Relaxed structures: Zn0.5625Cd0.4375Te/MgSe0.375Te0.625 on Zn0.625Cd0.375Te(001)

Each layer is strained to the substrate's lattice, and an alloy is one quasirandom cell.

Bulk MgSe0.375Te0.625, strained in its (001) plane (16 Mg, 6 Se and 10 Te atoms), relaxed in r2SCAN+rVV10:
32
Lattice="8.8417 0 0 0 8.8417 0 0 0 12.494" pbc="T T T"
Mg 4.305 0.135 0.818
Mg 4.304 4.286 0.819
Mg 0.137 0.007 0.974
Mg 0.137 4.415 0.975
Te 6.59 0.043 2.396
Se 2.272 0.051 2.43
Se 2.272 4.373 2.435
Te 6.589 4.383 2.399
Mg 2.346 6.635 3.758
Mg 2.234 2.212 3.921
Mg 6.494 6.636 3.982
Mg 6.607 2.213 4.095
Se 0.041 2.21 5.36
Se 4.373 2.205 5.409
Te 0.056 6.631 5.377
Se 4.357 6.643 5.403
Mg 4.393 0.006 6.816
Mg 4.392 4.424 6.771
Mg 0.002 0.136 6.893
Mg 0.007 4.285 6.893
Te 2.228 0.043 8.525
Te 6.594 0.037 8.523
Te 2.241 4.383 8.511
Te 6.585 4.362 8.502
Mg 2.184 6.63 10.113
Mg 6.621 6.608 10.131
Mg 2.35 2.218 10.226
Mg 6.542 2.21 10.283
Te 0.054 2.212 11.79
Se 4.408 2.211 11.776
Te 0.007 6.629 11.807
Te 4.382 6.629 11.793

A superlattice of the two layers (11 Cd, 24 Mg, 11 Se, 37 Te and 13 Zn atoms), relaxed in r2SCAN:
96
Lattice="8.8417 0 0 0 8.8417 0 0 0 37.6878" pbc="T T T"
Zn 4.364 0.043 0.566
Zn 0.056 0.095 0.62
Cd 4.363 4.408 0.614
Zn 0.058 4.311 0.673
Te 6.615 0.026 1.996
Te 2.227 0.102 2.153
Te 6.715 4.407 2.165
Te 2.128 4.311 2.321
Zn 2.212 2.143 3.835
Cd 6.621 2.149 3.844
Cd 2.195 6.688 3.841
Cd 6.646 6.705 3.799
Te 0.107 2.096 5.44
Te 4.307 2.11 5.452
Te 4.431 6.74 5.55
Te 8.83 6.74 5.574
Zn 0.039 0.044 7.111
Zn 4.376 0.039 7.116
Cd 0.042 4.375 7.098
Cd 4.38 4.393 7.105
Te 6.64 0.119 8.551
Te 2.195 0.004 8.676
Te 6.633 4.32 8.773
Te 2.209 4.427 8.889
Zn 6.652 2.149 10.26
Zn 2.195 2.153 10.269
Zn 2.192 6.695 10.278
Cd 6.661 6.711 10.262
Te 4.427 2.09 11.717
Te 8.84 2.183 11.795
Te 4.321 6.759 11.833
Te 0.107 6.651 11.913
Zn 0.039 4.379 13.335
Cd 4.406 4.386 13.345
Zn 0.021 0.037 13.374
Zn 4.384 0.048 13.394
Te 6.63 0.003 14.829
Te 2.196 0.116 14.909
Te 6.748 4.426 14.897
Te 2.112 4.312 14.97
Zn 2.169 2.196 16.549
Cd 2.187 6.654 16.53
Cd 6.667 2.191 16.609
Cd 6.654 6.658 16.615
Te 4.288 2.209 18.135
Te 0.134 2.188 18.234
Te 0.039 6.643 18.34
Te 4.385 6.631 18.283
Mg 4.274 0.049 19.881
Mg 0.15 4.39 19.941
Mg 4.275 4.367 19.881
Mg 0.15 0.02 19.973
Te 6.602 0.043 21.405
Te 6.61 4.37 21.397
Se 2.246 0.026 21.49
Se 2.238 4.386 21.48
Mg 2.316 6.624 22.842
Mg 2.227 2.208 22.945
Mg 6.519 6.625 22.989
Mg 6.623 2.209 23.118
Se 0.043 2.206 24.409
Se 4.381 2.207 24.426
Te 0.037 6.627 24.448
Se 4.379 6.627 24.42
Mg 4.407 4.416 25.819
Mg 4.406 8.84 25.822
Mg 0.01 0.132 25.954
Mg 0.01 4.28 25.953
Te 2.253 0.04 27.559
Te 6.586 0.041 27.559
Te 2.255 4.375 27.552
Te 6.585 4.372 27.553
Mg 2.215 6.625 29.148
Mg 6.621 6.624 29.181
Mg 2.343 2.211 29.275
Mg 6.497 2.209 29.315
Te 0.026 2.224 30.813
Se 4.392 2.211 30.844
Te 0.022 6.615 30.828
Te 4.395 6.625 30.85
Mg 4.313 0.123 32.378
Mg 4.308 4.293 32.389
Mg 0.125 0.005 32.465
Mg 0.115 4.413 32.517
Se 2.242 0.042 33.937
Te 6.619 0.037 33.941
Se 2.255 4.379 33.977
Te 6.588 4.386 33.99
Mg 2.337 6.649 35.293
Mg 2.199 2.193 35.429
Mg 6.509 6.654 35.561
Mg 6.65 2.19 35.667
Se 4.36 2.114 36.87
Se 4.337 6.748 36.922
Se 0.068 2.218 36.959
Te 0.085 6.611 36.956
